Relaxed surfaces of HfNiH3 (Pnma)

Miller indices refer to the conventional cell with roughly a = 6.6 Å, b = 4.3 Å, c = 5.5 Å. A slab's termination, or an adsorbate's site, needn't be the most stable one. Unless it was free, the lattice is the bulk crystal's, which may come from another functional.

A (211) slab (48 H, 16 Hf and 16 Ni atoms), relaxed in RPBE with the first 32 atoms held:
80
Lattice="6.8933 0 0 -1.7168 9.6189 0 0 0 24.4063" pbc="T T F"
H 0.245 5.141 10.36
Hf 4.293 2.684 10.648
H 2.872 6.435 10.726
Ni 5.523 5.284 10.767
Ni 6.382 0.773 11.055
Hf 0.87 7.019 11.141
H 1.103 1.185 11.183
Hf 0.847 3.303 11.245
H 0.614 9.138 11.203
Ni 2.228 9.55 11.331
Ni 3.087 5.039 11.619
H 5.738 3.887 11.66
Hf 4.317 7.638 11.738
H 1.472 5.182 12.026
H 3.449 1.283 12.1
H -0.874 6.102 12.09
H -0.574 8.074 12.306
H 4.879 9.55 12.483
H 0.002 1.904 12.699
H 2.573 6.723 12.689
H 4.55 2.824 12.763
Hf 1.705 0.367 13.052
H 0.284 4.118 13.129
Ni 2.935 2.967 13.171
Hf 5.175 4.702 13.544
Ni 2.077 8.075 13.458
Hf 5.152 0.987 13.649
H 4.919 6.821 13.606
H 3.691 8.487 13.586
Ni -0.36 7.233 13.734
Ni 0.498 2.722 14.022
H 3.15 1.571 14.063
H 4.683 4.612 7.684
H 5.796 1.131 7.754
H 0.426 2.864 7.788
H 2.066 4.519 7.823
H 2.865 7.403 7.816
H 5.332 6.435 7.877
H 2.502 1.694 7.987
H 1.448 9.167 8.071
H -1.326 8.844 8.242
Hf -0.375 4.763 8.47
Ni 1.383 7.632 8.505
Ni 1.846 3.106 8.614
H 5.18 3.132 8.785
Ni 6.381 2.098 8.911
Hf 3.478 5.679 8.882
Hf 3.543 9.239 8.945
H 1.314 6.17 9.065
Ni -1.122 7.421 9.069
Hf 1.736 0.448 9.368
H 4.182 7.442 9.633
H 3.746 0.764 9.856
H 2.274 2.315 10.053
H 2.796 4.205 10.204
H 5.186 9.022 10.314
Hf 1.629 5.359 14.195
H 5.692 2.889 14.394
H -0.849 8.574 14.496
H 3.279 4.02 14.615
H 2.482 9.272 14.995
H 1.84 0.529 15.158
Hf 4.299 7.645 15.405
Ni 0.211 0.678 15.73
Hf 2.603 2.299 15.805
H 2.793 6.175 15.792
Ni 3.929 4.925 15.898
Ni -0.5 5.828 15.887
Hf 0.817 8.355 15.856
H 0.548 4.581 16.034
Hf 5.94 2.992 16.312
Ni 4.64 0.487 16.41
H -1.193 8.817 16.519
H 4.946 5.966 16.714
H 2.904 8.419 16.85
H 3.091 0.576 16.935
H 0.845 2.02 16.853
H 3.915 3.542 16.893
H 0.277 6.771 16.973
H 5.378 1.444 17.499

A (211) slab (48 H, 16 Hf and 16 Ni atoms), relaxed in RPBE with the first 49 atoms held:
80
Lattice="6.8933 0 0 -1.7168 9.6189 0 0 0 24.4063" pbc="T T F"
H 4.683 4.612 6.434
H 5.796 1.131 6.504
H 0.426 2.864 6.538
H 2.066 4.519 6.573
H 5.332 6.435 6.627
H 2.865 7.403 6.566
H 2.502 1.694 6.737
H 1.448 9.167 6.821
H -1.326 8.844 6.992
Hf -0.375 4.763 7.22
Ni 1.383 7.632 7.255
Ni 1.846 3.106 7.364
H 5.18 3.132 7.535
Hf 3.478 5.679 7.632
Ni 6.381 2.098 7.661
Hf 3.543 9.239 7.695
H 1.314 6.17 7.815
Ni -1.122 7.421 7.819
Hf 1.736 0.448 8.118
H 4.182 7.442 8.383
H 3.746 0.764 8.606
H 2.274 2.315 8.803
H 2.796 4.205 8.954
H 0.245 5.141 9.11
H 5.186 9.022 9.064
Hf 4.293 2.684 9.398
Ni 5.523 5.284 9.517
H 2.872 6.435 9.476
Ni 6.382 0.773 9.805
H 1.103 1.185 9.933
Hf 0.87 7.019 9.891
Hf 0.847 3.303 9.995
H 0.614 9.138 9.953
Ni 2.228 9.55 10.081
H 5.738 3.887 10.41
Ni 3.087 5.039 10.369
Hf 4.317 7.638 10.488
H 1.472 5.182 10.776
H -0.874 6.102 10.84
H 3.449 1.283 10.85
H -0.574 8.074 11.056
H 4.879 9.55 11.233
H 0.002 1.904 11.449
H 2.573 6.723 11.439
H 4.55 2.824 11.513
Hf 1.705 0.367 11.802
Ni 2.935 2.967 11.921
H 0.284 4.118 11.879
Ni 2.077 8.075 12.208
Hf 5.236 4.713 12.241
H 4.864 6.751 12.349
H 3.675 8.462 12.32
Hf 5.163 0.984 12.392
Ni -0.284 7.236 12.5
Ni 0.567 2.67 12.737
H 3.211 1.542 12.802
Hf 1.648 5.335 12.932
H 5.739 2.884 13.112
H -0.842 8.557 13.245
H 3.315 4 13.352
H 2.485 9.244 13.722
H 1.861 0.507 13.909
Hf 4.328 7.61 14.134
Ni 0.231 0.644 14.481
Hf 2.636 2.273 14.54
H 2.829 6.139 14.517
Ni 3.967 4.893 14.622
Ni -0.467 5.804 14.623
Hf 0.837 8.336 14.614
H 0.579 4.551 14.765
Hf 5.972 2.967 15.031
Ni 4.665 0.457 15.142
H -1.175 8.783 15.271
H 4.972 5.936 15.445
H 0.874 1.998 15.583
H 3.952 3.519 15.621
H 2.925 8.388 15.579
H 3.123 0.559 15.684
H 0.307 6.737 15.72
H 5.44 1.404 16.212

A (211) slab (48 H, 16 Hf and 16 Ni atoms), relaxed in RPBE with the first 52 atoms held:
80
Lattice="6.8933 0 0 -1.7168 9.6189 0 0 0 24.4063" pbc="T T F"
H 5.378 1.444 5.657
H 3.091 0.576 6.222
H 0.277 6.771 6.183
H 0.845 2.02 6.303
H 3.915 3.542 6.263
H 2.904 8.419 6.307
H 4.946 5.966 6.443
H -1.193 8.817 6.638
Ni 4.64 0.487 6.747
Hf 5.94 2.992 6.844
H 0.548 4.581 7.122
Ni 3.929 4.925 7.259
Ni -0.5 5.828 7.269
Hf 0.817 8.355 7.301
Ni 0.211 0.678 7.427
Hf 2.603 2.299 7.351
H 2.793 6.175 7.364
Hf 4.299 7.645 7.751
H 1.84 0.529 7.999
H 2.482 9.272 8.161
H 3.279 4.02 8.541
H -0.849 8.574 8.661
H 5.692 2.889 8.762
Hf 1.629 5.359 8.961
H 3.15 1.571 9.093
Ni 0.498 2.722 9.134
Ni -0.36 7.233 9.422
Hf 5.152 0.987 9.508
Hf 5.175 4.702 9.612
H 4.919 6.821 9.55
H 3.691 8.487 9.57
Ni 2.077 8.075 9.698
Ni 2.935 2.967 9.986
H 0.284 4.118 10.027
Hf 1.705 0.367 10.105
H 4.55 2.824 10.393
H 0.002 1.904 10.457
H 2.573 6.723 10.467
H 4.879 9.55 10.673
H -0.574 8.074 10.85
H 3.449 1.283 11.056
H 1.472 5.182 11.13
H -0.874 6.102 11.066
Hf 4.317 7.638 11.419
H 5.738 3.887 11.496
Ni 3.087 5.039 11.538
Ni 2.228 9.55 11.825
Hf 0.847 3.303 11.911
H 1.103 1.185 11.973
Hf 0.87 7.019 12.016
H 0.614 9.138 11.953
Ni 6.382 0.773 12.101
Ni 5.493 5.32 12.365
H 2.852 6.449 12.425
Hf 4.34 2.7 12.53
H 0.227 5.058 12.793
H 5.188 9.022 12.842
H 2.803 4.206 12.951
H 2.288 2.32 13.1
H 3.756 0.768 13.297
H 4.181 7.449 13.521
Hf 1.744 0.453 13.786
H 1.307 6.168 14.086
Ni -1.119 7.425 14.083
Hf 3.544 9.241 14.213
Ni 6.395 2.093 14.255
Hf 3.476 5.685 14.266
H 5.195 3.126 14.404
Ni 1.862 3.109 14.538
Ni 1.381 7.63 14.648
Hf -0.377 4.767 14.675
H -1.319 8.843 14.911
H 1.45 9.166 15.082
H 2.519 1.698 15.163
H 2.071 4.524 15.327
H 5.334 6.439 15.272
H 2.864 7.405 15.337
H 5.823 1.12 15.412
H 0.443 2.878 15.368
H 4.681 4.612 15.457

A (211) slab with H added as an adsorbate (49 H, 16 Hf and 16 Ni atoms), relaxed in RPBE with the first 52 atoms held:
81
Lattice="6.8933 0 0 -1.7168 9.6189 0 0 0 24.4063" pbc="T T F"
H 5.378 1.444 5.657
H 3.091 0.576 6.222
H 0.277 6.771 6.183
H 0.845 2.02 6.303
H 3.915 3.542 6.263
H 2.904 8.419 6.307
H 4.946 5.966 6.443
H -1.193 8.817 6.638
Ni 4.64 0.487 6.747
Hf 5.94 2.992 6.844
H 0.548 4.581 7.122
Ni 3.929 4.925 7.259
Ni -0.5 5.828 7.269
Hf 0.817 8.355 7.301
Ni 0.211 0.678 7.427
Hf 2.603 2.299 7.351
H 2.793 6.175 7.364
Hf 4.299 7.645 7.751
H 1.84 0.529 7.999
H 2.482 9.272 8.161
H 3.279 4.02 8.541
H -0.849 8.574 8.661
H 5.692 2.889 8.762
Hf 1.629 5.359 8.961
H 3.15 1.571 9.093
Ni 0.498 2.722 9.134
Ni -0.36 7.233 9.422
Hf 5.152 0.987 9.508
Hf 5.175 4.702 9.612
H 4.919 6.821 9.55
H 3.691 8.487 9.57
Ni 2.077 8.075 9.698
Ni 2.935 2.967 9.986
H 0.284 4.118 10.027
Hf 1.705 0.367 10.105
H 4.55 2.824 10.393
H 0.002 1.904 10.457
H 2.573 6.723 10.467
H 4.879 9.55 10.673
H -0.574 8.074 10.85
H 3.449 1.283 11.056
H 1.472 5.182 11.13
H -0.874 6.102 11.066
Hf 4.317 7.638 11.419
H 5.738 3.887 11.496
Ni 3.087 5.039 11.538
Ni 2.228 9.55 11.825
Hf 0.847 3.303 11.911
H 1.103 1.185 11.973
Hf 0.87 7.019 12.016
H 0.614 9.138 11.953
Ni 6.382 0.773 12.101
Ni 5.473 5.344 12.368
H 2.863 6.463 12.442
Hf 4.271 2.746 12.655
H 2.62 4.2 12.798
H 0.19 5.064 12.779
H 5.235 8.969 12.872
H 2.236 2.3 13.135
H 3.715 0.8 13.355
H 4.114 7.379 13.633
Hf 1.734 0.42 13.819
H 1.371 6.175 13.902
Ni -1.193 7.567 13.873
Ni 6.389 2.159 14.224
Hf 3.358 5.554 14.238
Hf 3.422 9.22 14.236
H 5.398 3.429 14.28
H 3.504 3.48 14.512
Ni 1.906 3.059 14.7
Hf -0.137 5.013 14.736
Ni 1.222 7.515 14.807
H -1.463 8.824 14.953
H 1.412 9.115 15.094
H 5.61 1.229 15.311
H 0.397 2.946 15.348
H 2.794 7.345 15.305
H 2.282 1.601 15.352
H 1.849 4.577 15.391
H 4.91 5.372 15.521
H 0.293 6.619 15.869

A (211) slab with H added as an adsorbate (49 H, 16 Hf and 16 Ni atoms), relaxed in RPBE with the first 52 atoms held:
81
Lattice="6.8933 0 0 -1.7168 9.6189 0 0 0 24.4063" pbc="T T F"
H 5.378 1.444 5.657
H 3.091 0.576 6.222
H 0.277 6.771 6.183
H 0.845 2.02 6.303
H 3.915 3.542 6.263
H 2.904 8.419 6.307
H 4.946 5.966 6.443
H -1.193 8.817 6.638
Ni 4.64 0.487 6.747
Hf 5.94 2.992 6.844
H 0.548 4.581 7.122
Ni 3.929 4.925 7.259
Ni -0.5 5.828 7.269
Hf 0.817 8.355 7.301
Ni 0.211 0.678 7.427
Hf 2.603 2.299 7.351
H 2.793 6.175 7.364
Hf 4.299 7.645 7.751
H 1.84 0.529 7.999
H 2.482 9.272 8.161
H 3.279 4.02 8.541
H -0.849 8.574 8.661
H 5.692 2.889 8.762
Hf 1.629 5.359 8.961
H 3.15 1.571 9.093
Ni 0.498 2.722 9.134
Ni -0.36 7.233 9.422
Hf 5.152 0.987 9.508
Hf 5.175 4.702 9.612
H 4.919 6.821 9.55
H 3.691 8.487 9.57
Ni 2.077 8.075 9.698
Ni 2.935 2.967 9.986
H 0.284 4.118 10.027
Hf 1.705 0.367 10.105
H 4.55 2.824 10.393
H 0.002 1.904 10.457
H 2.573 6.723 10.467
H 4.879 9.55 10.673
H -0.574 8.074 10.85
H 3.449 1.283 11.056
H 1.472 5.182 11.13
H -0.874 6.102 11.066
Hf 4.317 7.638 11.419
H 5.738 3.887 11.496
Ni 3.087 5.039 11.538
Ni 2.228 9.55 11.825
Hf 0.847 3.303 11.911
H 1.103 1.185 11.973
Hf 0.87 7.019 12.016
H 0.614 9.138 11.953
Ni 6.382 0.773 12.101
Ni 5.488 5.291 12.345
H 2.847 6.479 12.409
Hf 4.243 2.746 12.71
H 0.253 5.113 12.74
H 2.622 4.212 12.8
H 5.182 9.044 12.993
H 2.249 2.313 13.161
H 3.688 0.782 13.264
H 5.969 3.522 13.627
H 4.098 7.476 13.601
Hf 1.714 0.417 13.85
H 1.396 6.314 13.922
Ni -1.209 7.3 14.028
Hf 3.326 5.675 14.183
Hf 3.43 9.343 14.202
Ni 6.453 2.164 14.347
H 3.636 3.662 14.501
H 4.905 1.78 14.672
Ni 1.916 3.087 14.683
Hf 0.01 5.04 14.672
Ni 1.217 7.722 14.795
H -0.056 0.656 15.017
H -0.374 8.201 15.089
H 1.525 9.288 15.103
H 5.111 6.003 15.229
H 2.349 1.619 15.316
H 2.752 7.396 15.336
H 1.913 4.691 15.395
H 0.374 3.077 15.463

A (211) slab with H added as an adsorbate (49 H, 16 Hf and 16 Ni atoms), relaxed in RPBE with the first 52 atoms held:
81
Lattice="6.8933 0 0 -1.7168 9.6189 0 0 0 24.4063" pbc="T T F"
H 5.378 1.444 5.657
H 3.091 0.576 6.222
H 0.277 6.771 6.183
H 0.845 2.02 6.303
H 3.915 3.542 6.263
H 2.904 8.419 6.307
H 4.946 5.966 6.443
H -1.193 8.817 6.638
Ni 4.64 0.487 6.747
Hf 5.94 2.992 6.844
H 0.548 4.581 7.122
Ni 3.929 4.925 7.259
Ni -0.5 5.828 7.269
Hf 0.817 8.355 7.301
Ni 0.211 0.678 7.427
Hf 2.603 2.299 7.351
H 2.793 6.175 7.364
Hf 4.299 7.645 7.751
H 1.84 0.529 7.999
H 2.482 9.272 8.161
H 3.279 4.02 8.541
H -0.849 8.574 8.661
H 5.692 2.889 8.762
Hf 1.629 5.359 8.961
H 3.15 1.571 9.093
Ni 0.498 2.722 9.134
Ni -0.36 7.233 9.422
Hf 5.152 0.987 9.508
Hf 5.175 4.702 9.612
H 4.919 6.821 9.55
H 3.691 8.487 9.57
Ni 2.077 8.075 9.698
Ni 2.935 2.967 9.986
H 0.284 4.118 10.027
Hf 1.705 0.367 10.105
H 4.55 2.824 10.393
H 0.002 1.904 10.457
H 2.573 6.723 10.467
H 4.879 9.55 10.673
H -0.574 8.074 10.85
H 3.449 1.283 11.056
H 1.472 5.182 11.13
H -0.874 6.102 11.066
Hf 4.317 7.638 11.419
H 5.738 3.887 11.496
Ni 3.087 5.039 11.538
Ni 2.228 9.55 11.825
Hf 0.847 3.303 11.911
H 1.103 1.185 11.973
Hf 0.87 7.019 12.016
H 0.614 9.138 11.953
Ni 6.382 0.773 12.101
Ni 5.503 5.298 12.294
H 2.842 6.463 12.425
H 0.232 5.078 12.736
Hf 4.358 2.764 12.808
H 2.75 4.201 12.892
H 5.183 9.04 13.01
H 2.306 2.321 13.128
H 3.764 0.743 13.27
H 4.046 7.493 13.59
Hf 1.749 0.454 13.81
Ni -1.253 7.322 13.94
H 1.288 6.202 13.986
Hf 3.357 5.673 14.194
Ni 6.5 2.111 14.298
Hf 3.449 9.317 14.413
H 4.563 4.061 14.528
H 4.952 1.853 14.644
Ni 1.864 3.104 14.573
Hf -0.281 4.818 14.605
Ni 1.168 7.649 14.705
H 0.05 0.661 15.016
H -0.4 8.228 14.964
H 1.465 9.204 15.077
H 2.527 1.715 15.179
H 5.102 6.164 15.207
H 1.908 4.583 15.3
H 2.708 7.362 15.269
H 0.372 2.981 15.439
H 3.412 9.586 16.249

A (211) slab with H added as an adsorbate (49 H, 16 Hf and 16 Ni atoms), relaxed in RPBE with the first 52 atoms held:
81
Lattice="6.8933 0 0 -1.7168 9.6189 0 0 0 24.4063" pbc="T T F"
H 5.378 1.444 5.657
H 3.091 0.576 6.222
H 0.277 6.771 6.183
H 0.845 2.02 6.303
H 3.915 3.542 6.263
H 2.904 8.419 6.307
H 4.946 5.966 6.443
H -1.193 8.817 6.638
Ni 4.64 0.487 6.747
Hf 5.94 2.992 6.844
H 0.548 4.581 7.122
Ni 3.929 4.925 7.259
Ni -0.5 5.828 7.269
Hf 0.817 8.355 7.301
Ni 0.211 0.678 7.427
Hf 2.603 2.299 7.351
H 2.793 6.175 7.364
Hf 4.299 7.645 7.751
H 1.84 0.529 7.999
H 2.482 9.272 8.161
H 3.279 4.02 8.541
H -0.849 8.574 8.661
H 5.692 2.889 8.762
Hf 1.629 5.359 8.961
H 3.15 1.571 9.093
Ni 0.498 2.722 9.134
Ni -0.36 7.233 9.422
Hf 5.152 0.987 9.508
Hf 5.175 4.702 9.612
H 4.919 6.821 9.55
H 3.691 8.487 9.57
Ni 2.077 8.075 9.698
Ni 2.935 2.967 9.986
H 0.284 4.118 10.027
Hf 1.705 0.367 10.105
H 4.55 2.824 10.393
H 0.002 1.904 10.457
H 2.573 6.723 10.467
H 4.879 9.55 10.673
H -0.574 8.074 10.85
H 3.449 1.283 11.056
H 1.472 5.182 11.13
H -0.874 6.102 11.066
Hf 4.317 7.638 11.419
H 5.738 3.887 11.496
Ni 3.087 5.039 11.538
Ni 2.228 9.55 11.825
Hf 0.847 3.303 11.911
H 1.103 1.185 11.973
Hf 0.87 7.019 12.016
H 0.614 9.138 11.953
Ni 6.382 0.773 12.101
Ni 5.488 5.294 12.381
H 2.874 6.467 12.447
Hf 4.237 2.73 12.627
H 2.631 4.223 12.82
H 0.249 5.118 12.805
H 5.263 8.978 12.857
H 2.222 2.322 13.156
H 3.689 0.818 13.331
H 4.133 7.404 13.636
H 5.111 4.405 13.702
Hf 1.721 0.448 13.813
H 1.419 6.277 13.908
Ni -1.176 7.633 13.872
Ni 6.361 2.188 14.201
Hf 3.412 9.284 14.223
Hf 3.385 5.572 14.255
H 3.503 3.491 14.529
Ni 1.83 3.107 14.685
Hf -0.083 5.202 14.779
Ni 1.251 7.608 14.827
H -1.497 8.937 14.955
H 5.256 1.474 15.147
H 1.425 9.202 15.117
H 0.22 3.15 15.288
H 2.819 7.4 15.306
H 2.037 1.632 15.396
H 1.86 4.642 15.39
H 4.93 5.428 15.574
H 0.4 6.736 15.954

A (211) slab (48 H, 16 Hf and 16 Ni atoms), relaxed in RPBE with the first 52 atoms held:
80
Lattice="6.8933 0 0 -1.7168 9.6189 0 0 0 24.4063" pbc="T T F"
H 5.378 1.444 5.657
H 3.091 0.576 6.222
H 0.277 6.771 6.183
H 0.845 2.02 6.303
H 3.915 3.542 6.263
H 2.904 8.419 6.307
H 4.946 5.966 6.443
H -1.193 8.817 6.638
Ni 4.64 0.487 6.747
Hf 5.94 2.992 6.844
H 0.548 4.581 7.122
Ni 3.929 4.925 7.259
Ni -0.5 5.828 7.269
Hf 0.817 8.355 7.301
Ni 0.211 0.678 7.427
Hf 2.603 2.299 7.351
H 2.793 6.175 7.364
Hf 4.299 7.645 7.751
H 1.84 0.529 7.999
H 2.482 9.272 8.161
H 3.279 4.02 8.541
H -0.849 8.574 8.661
H 5.692 2.889 8.762
Hf 1.629 5.359 8.961
H 3.15 1.571 9.093
Ni 0.498 2.722 9.134
Ni -0.36 7.233 9.422
Hf 5.152 0.987 9.508
Hf 5.175 4.702 9.612
H 4.919 6.821 9.55
H 3.691 8.487 9.57
Ni 2.077 8.075 9.698
Ni 2.935 2.967 9.986
H 0.284 4.118 10.027
Hf 1.705 0.367 10.105
H 4.55 2.824 10.393
H 0.002 1.904 10.457
H 2.573 6.723 10.467
H 4.879 9.55 10.673
H -0.574 8.074 10.85
H 3.449 1.283 11.056
H 1.472 5.182 11.13
H -0.874 6.102 11.066
Hf 4.317 7.638 11.419
H 5.738 3.887 11.496
Ni 3.087 5.039 11.538
Ni 2.228 9.55 11.825
Hf 0.847 3.303 11.911
H 1.103 1.185 11.973
Hf 0.87 7.019 12.016
H 0.614 9.138 11.953
Ni 6.382 0.773 12.101
Ni 5.482 5.365 12.376
H 2.864 6.469 12.439
Hf 4.315 2.702 12.527
H 0.196 5.079 12.775
H 2.77 4.169 12.901
H 5.229 8.976 12.87
H 2.266 2.317 13.146
H 3.712 0.79 13.329
H 4.123 7.399 13.626
Hf 1.727 0.456 13.826
H 1.382 6.154 13.9
Ni -1.187 7.58 13.871
Ni 6.287 2.178 14.232
Hf 3.401 5.589 14.231
Hf 3.417 9.221 14.233
H 5.161 3.409 14.321
Ni 1.797 3.085 14.56
Hf -0.159 4.998 14.732
Ni 1.231 7.488 14.806
H -1.459 8.839 14.954
H 1.402 9.094 15.067
H 5.61 1.202 15.341
H 2.387 1.691 15.26
H 0.319 2.98 15.349
H 2.804 7.349 15.314
H 2.006 4.497 15.355
H 4.909 5.364 15.549
H 0.316 6.575 15.879
